Relaxed structures: P-421c Pd4Se(100) on Fm-3m Li2S(110)

3 cells of Pd4Se(100) on 4 of Li2S(110), with [001] along [001]; the film is strained by +1.5% and −0.3% in the plane and −0.5% along its normal. The learned potential PET-MAD placed the film on the substrate, for up to three pairs of terminations. DFT then relaxed up to 6 Å on each side of the interface, with the rest of the substrate held and the rest of the film rigid, and the same atoms of each slab alone.

The interface (72 Li, 60 Pd, 36 S and 15 Se atoms), relaxed in r2SCAN+rVV10:
183
Lattice="0 5.6598 0 -16.0083 0 0 0 0 43.2" pbc="T T F"
S -16.005 0 6.754
S -12.002 0 6.754
S -8 0 6.754
S -3.998 0 6.754
Li -14.005 1.264 6.824
Li -10.003 1.264 6.824
Li -6.001 1.264 6.824
Li -1.999 1.264 6.824
Li -14.005 4.395 6.818
Li -10.003 4.395 6.818
Li -6.001 4.395 6.818
Li -1.998 4.395 6.818
Li -12.006 1.399 8.726
Li -8.004 1.399 8.726
Li -4.002 1.399 8.726
Li 0.001 1.399 8.726
S -14.006 2.831 8.684
S -10.004 2.831 8.684
S -6.002 2.831 8.684
S -2 2.831 8.684
Li -12.006 4.262 8.727
Li -8.004 4.262 8.727
Li -4.002 4.262 8.727
Li 0 4.262 8.727
S -12.005 0 10.732
S -8.003 0 10.732
S -4.001 0 10.732
S 0.001 0 10.732
Li -14.007 1.413 10.714
Li -10.005 1.413 10.714
Li -6.003 1.413 10.714
Li -2.001 1.413 10.714
Li -14.005 4.248 10.714
Li -10.003 4.248 10.714
Li -6.001 4.248 10.714
Li -1.999 4.248 10.714
Li -12.006 1.415 12.705
Li -8.004 1.415 12.705
Li -4.002 1.415 12.705
Li 0 1.415 12.705
S -14.007 2.83 12.705
S -10.005 2.83 12.705
S -6.003 2.83 12.705
S -2.001 2.83 12.705
Li -12.006 4.245 12.705
Li -8.004 4.245 12.705
Li -4.002 4.245 12.705
Li 0 4.245 12.705
S -12.006 0 14.707
S -8.004 0 14.707
S -4.002 0 14.707
S 0 0 14.707
Li -14.007 1.415 14.707
Li -10.005 1.415 14.707
Li -6.003 1.415 14.707
Li -2.001 1.415 14.707
Li -14.007 4.245 14.707
Li -10.005 4.245 14.707
Li -6.003 4.245 14.707
Li -2.001 4.245 14.707
Li -12.006 1.415 16.708
Li -8.004 1.415 16.708
Li -4.002 1.415 16.708
Li 0 1.415 16.708
S -14.007 2.83 16.708
S -10.005 2.83 16.708
S -6.003 2.83 16.708
S -2.001 2.83 16.708
Li -12.006 4.245 16.708
Li -8.004 4.245 16.708
Li -4.002 4.245 16.708
Li 0 4.245 16.708
S -16.006 0.019 18.673
Li -14.013 1.421 18.716
Li -10.005 1.404 18.708
Li -5.997 1.394 18.698
Li -2.01 1.423 18.682
Li -14.005 4.242 18.704
Li -10.033 4.244 18.731
Li -6 4.227 18.71
Li -2.002 4.266 18.674
S -8.01 5.639 18.702
S -4 5.655 18.683
S -12.024 5.659 18.75
Li -0.058 1.479 20.632
Li -4.002 4.184 20.641
Li -16.006 4.31 20.606
Li -7.956 1.38 20.679
Li -3.977 1.416 20.668
Li -11.98 1.464 20.701
S -14.069 2.838 20.746
S -10.026 2.825 20.71
S -5.98 2.772 20.708
S -1.98 2.872 20.659
Li -7.98 4.141 20.669
Li -12.13 4.255 20.837
Li -13.962 1.146 22.419
S -0.042 0.131 22.612
Li -10.087 4.302 22.644
Li -1.896 4.402 22.564
S -7.94 5.537 22.597
S -3.943 5.601 22.558
Li -9.851 1.444 22.684
S -11.926 0.089 22.824
Li -1.983 1.592 22.758
Li -5.927 4.156 22.751
Li -5.966 1.323 22.878
Li -15.132 3.674 23.046
Pd -12.926 3.976 24.105
Pd -8.193 3.731 24.181
Pd -3.685 3.918 24.265
Pd -8.322 0.895 24.73
Pd -3.596 1.009 24.705
Pd -11.508 1.543 24.738
Pd -0.795 0.308 24.899
Pd -14.12 0.68 24.868
Pd -0.982 3.157 24.999
Pd -6.025 2.493 25.207
Pd -5.928 5.286 25.344
Pd -10.609 4.732 25.352
Se -14.598 2.886 25.672
Se -9.569 2.627 25.923
Se -3.868 2.744 26.315
Pd -13.134 4.634 26.725
Pd -2.555 4.786 26.687
Pd -8.088 4.592 26.806
Pd -1.895 1.799 27.248
Pd -12.788 1.854 27.209
Pd -7.54 1.782 27.315
Pd -15.37 0.777 27.425
Pd -4.722 0.748 27.521
Pd -10.132 0.772 27.488
Pd -15.831 3.616 27.766
Pd -5.384 3.624 27.936
Pd -10.612 3.565 27.988
Se -1.271 5.471 28.641
Se -12.054 5.527 28.676
Se -6.743 5.53 28.654
Pd -13.489 3.568 29.332
Pd -2.811 3.585 29.298
Pd -8.148 3.565 29.369
Pd -14.012 0.738 29.848
Pd -8.676 0.738 29.848
Pd -3.34 0.738 29.848
Pd -11.346 1.809 30.044
Pd -6.01 1.809 30.044
Pd -0.674 1.809 30.044
Pd -10.812 4.641 30.583
Pd -5.476 4.641 30.583
Pd -0.14 4.641 30.583
Se -14.714 2.688 31.253
Se -9.378 2.688 31.253
Se -4.042 2.688 31.253
Pd -13.268 4.634 31.952
Pd -7.932 4.634 31.952
Pd -2.596 4.634 31.952
Pd -12.748 1.846 32.474
Pd -7.411 1.846 32.474
Pd -2.075 1.846 32.474
Pd -15.439 0.74 32.622
Pd -10.103 0.74 32.622
Pd -4.767 0.74 32.622
Pd -15.889 3.595 33.157
Pd -10.553 3.595 33.157
Pd -5.216 3.595 33.157
Se -12.087 5.559 33.897
Se -6.751 5.559 33.897
Se -1.415 5.559 33.897
Pd -13.396 3.634 34.699
Pd -8.059 3.634 34.699
Pd -2.723 3.634 34.699
Pd -14.023 0.855 35.048
Pd -8.687 0.855 35.048
Pd -3.35 0.855 35.048
Pd -11.313 1.828 35.238
Pd -5.977 1.828 35.238
Pd -0.641 1.828 35.238
Pd -15.982 4.637 35.653
Pd -10.646 4.637 35.653
Pd -5.309 4.637 35.653
Se -14.76 2.697 36.492
Se -9.424 2.697 36.492
Se -4.088 2.697 36.492

The strained slab of P-421c Pd4Se(100) alone (60 Pd and 15 Se atoms), relaxed in r2SCAN+rVV10:
75
Lattice="0 5.6598 0 -16.0083 0 0 0 0 25.6" pbc="T T F"
Pd -13.255 3.638 6.702
Pd -7.947 3.665 6.691
Pd -2.557 3.708 6.697
Pd -13.951 0.653 7.308
Pd -8.621 0.658 7.32
Pd -3.316 0.67 7.336
Pd -11.405 1.651 7.474
Pd -6.085 1.698 7.482
Pd -0.762 1.667 7.483
Pd -10.873 4.633 7.732
Pd -0.181 4.649 7.739
Pd -5.568 4.67 7.727
Se -14.774 2.73 8.288
Se -9.431 2.74 8.298
Se -4.094 2.788 8.261
Pd -13.227 4.569 9.224
Pd -7.895 4.567 9.228
Pd -2.538 4.583 9.226
Pd -12.846 1.806 9.753
Pd -7.513 1.803 9.765
Pd -2.192 1.814 9.759
Pd -15.402 0.684 9.885
Pd -10.068 0.676 9.886
Pd -4.736 0.671 9.885
Pd -15.904 3.504 10.379
Pd -10.571 3.502 10.381
Pd -5.224 3.493 10.365
Se -12.023 5.509 11.091
Se -6.682 5.504 11.093
Se -1.344 5.516 11.095
Pd -13.476 3.574 11.803
Pd -8.14 3.576 11.806
Pd -2.804 3.58 11.805
Pd -14.014 0.727 12.287
Pd -8.678 0.727 12.287
Pd -3.342 0.727 12.287
Pd -11.349 1.798 12.483
Pd -6.013 1.798 12.483
Pd -0.677 1.798 12.483
Pd -10.815 4.631 13.022
Pd -5.479 4.631 13.022
Pd -0.142 4.631 13.022
Se -14.716 2.677 13.692
Se -9.38 2.677 13.692
Se -4.044 2.677 13.692
Pd -13.271 4.623 14.391
Pd -7.934 4.623 14.391
Pd -2.598 4.623 14.391
Pd -12.75 1.835 14.913
Pd -7.414 1.835 14.913
Pd -2.078 1.835 14.913
Pd -15.441 0.729 15.061
Pd -10.105 0.729 15.061
Pd -4.769 0.729 15.061
Pd -15.891 3.584 15.596
Pd -10.555 3.584 15.596
Pd -5.219 3.584 15.596
Se -12.089 5.548 16.336
Se -6.753 5.548 16.336
Se -1.417 5.548 16.336
Pd -13.398 3.623 17.138
Pd -8.062 3.623 17.138
Pd -2.726 3.623 17.138
Pd -14.025 0.844 17.487
Pd -8.689 0.844 17.487
Pd -3.353 0.844 17.487
Pd -11.316 1.817 17.677
Pd -5.98 1.817 17.677
Pd -0.644 1.817 17.677
Pd -15.984 4.626 18.091
Pd -10.648 4.626 18.091
Pd -5.312 4.626 18.091
Se -14.763 2.687 18.93
Se -9.426 2.687 18.93
Se -4.09 2.687 18.93

The interface (72 Li, 60 Pd, 36 S and 15 Se atoms), relaxed in r2SCAN+rVV10:
183
Lattice="0 5.6598 0 -16.0083 0 0 0 0 43.2" pbc="T T F"
S -16.005 0 6.78
S -12.002 0 6.78
S -8 0 6.78
S -3.998 0 6.78
Li -14.005 4.395 6.845
Li -10.003 4.395 6.845
Li -6.001 4.395 6.845
Li -1.998 4.395 6.845
Li -14.005 1.264 6.851
Li -10.003 1.264 6.851
Li -6.001 1.264 6.851
Li -1.999 1.264 6.851
S -14.006 2.831 8.71
S -10.004 2.831 8.71
S -6.002 2.831 8.71
S -2 2.831 8.71
Li -12.006 1.399 8.752
Li -8.004 1.399 8.752
Li -4.002 1.399 8.752
Li 0.001 1.399 8.752
Li -12.006 4.262 8.753
Li -8.004 4.262 8.753
Li -4.002 4.262 8.753
Li 0 4.262 8.753
Li -14.007 1.413 10.741
Li -10.005 1.413 10.741
Li -6.003 1.413 10.741
Li -2.001 1.413 10.741
Li -14.005 4.248 10.74
Li -10.003 4.248 10.74
Li -6.001 4.248 10.74
Li -1.999 4.248 10.74
S -12.005 0 10.758
S -8.003 0 10.758
S -4.001 0 10.758
S 0.001 0 10.758
Li -12.006 1.415 12.732
Li -8.004 1.415 12.732
Li -4.002 1.415 12.732
Li 0 1.415 12.732
S -14.007 2.83 12.732
S -10.005 2.83 12.732
S -6.003 2.83 12.732
S -2.001 2.83 12.732
Li -12.006 4.245 12.732
Li -8.004 4.245 12.732
Li -4.002 4.245 12.732
Li 0 4.245 12.732
S -12.006 0 14.733
S -8.004 0 14.733
S -4.002 0 14.733
S 0 0 14.733
Li -14.007 1.415 14.733
Li -10.005 1.415 14.733
Li -6.003 1.415 14.733
Li -2.001 1.415 14.733
Li -14.007 4.245 14.733
Li -10.005 4.245 14.733
Li -6.003 4.245 14.733
Li -2.001 4.245 14.733
Li -12.006 1.415 16.734
Li -8.004 1.415 16.734
Li -4.002 1.415 16.734
Li 0 1.415 16.734
S -14.007 2.83 16.734
S -10.005 2.83 16.734
S -6.003 2.83 16.734
S -2.001 2.83 16.734
Li -12.006 4.245 16.734
Li -8.004 4.245 16.734
Li -4.002 4.245 16.734
Li 0 4.245 16.734
S -8.011 0.009 18.733
S -3.999 0.003 18.704
Li -13.999 1.405 18.736
Li -6.005 1.418 18.72
Li -1.992 1.402 18.698
Li -14.007 4.236 18.747
Li -1.99 4.248 18.704
Li -6.003 4.261 18.716
S -15.998 5.648 18.719
Li -10.016 1.423 18.758
Li -10.013 4.249 18.758
S -12.008 5.656 18.755
Li -15.992 1.387 20.68
Li -8.021 1.472 20.706
Li -3.981 1.455 20.654
S -1.99 2.822 20.658
S -5.979 2.858 20.695
Li -16.005 4.204 20.734
Li -8.013 4.225 20.716
Li -3.967 4.246 20.679
Li -12.017 1.443 20.762
S -14.024 2.808 20.768
S -10.011 2.852 20.805
Li -12.03 4.214 20.765
Li -1.917 1.276 22.449
S -7.999 0.026 22.607
S -3.942 0.038 22.633
Li -5.938 1.326 22.563
S -12.066 0.007 22.695
Li -14.158 1.346 22.686
Li -5.944 4.317 22.699
Li -2.035 4.252 22.694
S -0.017 5.541 22.71
Li -10.019 1.382 22.83
Li -14.026 4.254 22.833
Li -10.002 4.297 22.917
Se -11.905 2.7 24.371
Se -1.356 2.602 24.515
Se -6.593 2.695 24.542
Pd -13.001 0.55 24.903
Pd -7.958 0.642 24.93
Pd -3.003 0.714 24.854
Pd -0.526 4.783 25.314
Pd -13.844 3.551 25.541
Pd -8.541 3.591 25.595
Pd -3.267 3.58 25.572
Pd -11.164 4.495 25.838
Pd -5.876 4.644 25.827
Pd -10.58 1.721 26.166
Pd -15.914 1.786 26.2
Pd -5.302 1.728 26.283
Se -14.56 5.496 26.825
Se -9.209 5.502 26.958
Se -3.847 5.471 27.008
Pd -13.071 1.704 27.51
Pd -7.753 1.738 27.534
Pd -2.378 1.721 27.48
Pd -1.801 4.58 27.982
Pd -12.614 4.587 28.156
Pd -7.249 4.594 28.183
Pd -15.227 3.54 28.274
Pd -9.895 3.498 28.327
Pd -4.531 3.492 28.323
Pd -15.772 0.702 28.804
Pd -10.463 0.701 28.838
Pd -5.104 0.698 28.863
Se -11.897 2.637 29.504
Se -6.552 2.636 29.523
Se -1.194 2.638 29.48
Pd -13.32 0.702 30.156
Pd -7.984 0.702 30.156
Pd -2.648 0.702 30.156
Pd -13.851 3.536 30.696
Pd -8.515 3.536 30.696
Pd -3.179 3.536 30.696
Pd -11.186 4.607 30.892
Pd -5.85 4.607 30.892
Pd -0.513 4.607 30.892
Pd -15.988 1.78 31.431
Pd -10.652 1.78 31.431
Pd -5.316 1.78 31.431
Se -14.526 5.48 32.085
Se -9.19 5.48 32.085
Se -3.854 5.48 32.085
Pd -13.088 1.797 32.82
Pd -7.752 1.797 32.82
Pd -2.416 1.797 32.82
Pd -12.602 4.634 33.322
Pd -7.266 4.634 33.322
Pd -1.93 4.634 33.322
Pd -15.34 3.536 33.445
Pd -10.004 3.536 33.445
Pd -4.668 3.536 33.445
Pd -15.712 0.749 33.964
Pd -10.376 0.749 33.964
Pd -5.04 0.749 33.964
Se -11.964 2.653 34.899
Se -6.628 2.653 34.899
Se -1.291 2.653 34.899
Pd -13.332 0.726 35.496
Pd -7.996 0.726 35.496
Pd -2.66 0.726 35.496
Pd -13.943 3.746 35.758
Pd -8.607 3.746 35.758
Pd -3.271 3.746 35.758
Pd -11.128 4.708 35.922
Pd -5.792 4.708 35.922
Pd -0.456 4.708 35.922
Pd -15.758 1.692 36.454
Pd -10.422 1.692 36.454
Pd -5.086 1.692 36.454

The strained slab of P-421c Pd4Se(100) alone (60 Pd and 15 Se atoms), relaxed in r2SCAN+rVV10:
75
Lattice="0 5.6598 0 -16.0083 0 0 0 0 25.6" pbc="T T F"
Se -11.896 2.65 6.742
Se -6.559 2.651 6.743
Se -1.224 2.65 6.743
Pd -13.11 0.687 7.531
Pd -7.774 0.687 7.531
Pd -2.437 0.686 7.531
Pd -13.82 3.475 7.99
Pd -8.484 3.476 7.99
Pd -3.149 3.474 7.991
Pd -11.211 4.472 8.215
Pd -5.875 4.472 8.215
Pd -0.539 4.471 8.215
Pd -15.957 1.713 8.587
Pd -10.621 1.714 8.588
Pd -5.286 1.713 8.589
Se -14.57 5.455 9.269
Se -9.234 5.455 9.269
Se -3.898 5.455 9.27
Pd -13.079 1.752 10.052
Pd -7.744 1.752 10.052
Pd -2.406 1.752 10.052
Pd -12.589 4.627 10.591
Pd -7.253 4.628 10.591
Pd -1.917 4.627 10.592
Pd -15.23 3.508 10.715
Pd -9.894 3.509 10.715
Pd -4.558 3.508 10.715
Pd -15.758 0.701 11.242
Pd -10.422 0.701 11.242
Pd -5.086 0.701 11.243
Se -11.871 2.652 11.956
Se -6.535 2.652 11.956
Se -1.198 2.652 11.956
Pd -13.324 0.71 12.599
Pd -7.987 0.71 12.599
Pd -2.651 0.71 12.599
Pd -13.855 3.543 13.139
Pd -8.519 3.543 13.139
Pd -3.183 3.543 13.139
Pd -11.19 4.614 13.335
Pd -5.853 4.614 13.335
Pd -0.517 4.614 13.335
Pd -15.992 1.787 13.874
Pd -10.655 1.787 13.874
Pd -5.319 1.787 13.874
Se -14.53 5.487 14.528
Se -9.194 5.487 14.528
Se -3.858 5.487 14.528
Pd -13.092 1.804 15.263
Pd -7.756 1.804 15.263
Pd -2.42 1.804 15.263
Pd -12.606 4.641 15.766
Pd -7.269 4.641 15.766
Pd -1.933 4.641 15.766
Pd -15.344 3.543 15.888
Pd -10.008 3.543 15.888
Pd -4.672 3.543 15.888
Pd -15.716 0.756 16.408
Pd -10.38 0.756 16.408
Pd -5.043 0.756 16.408
Se -11.967 2.66 17.343
Se -6.631 2.66 17.343
Se -1.295 2.66 17.343
Pd -13.336 0.733 17.939
Pd -8 0.733 17.939
Pd -2.664 0.733 17.939
Pd -13.947 3.753 18.201
Pd -8.611 3.753 18.201
Pd -3.275 3.753 18.201
Pd -11.132 4.715 18.366
Pd -5.795 4.715 18.366
Pd -0.459 4.715 18.366
Pd -15.762 1.699 18.897
Pd -10.426 1.699 18.897
Pd -5.09 1.699 18.897
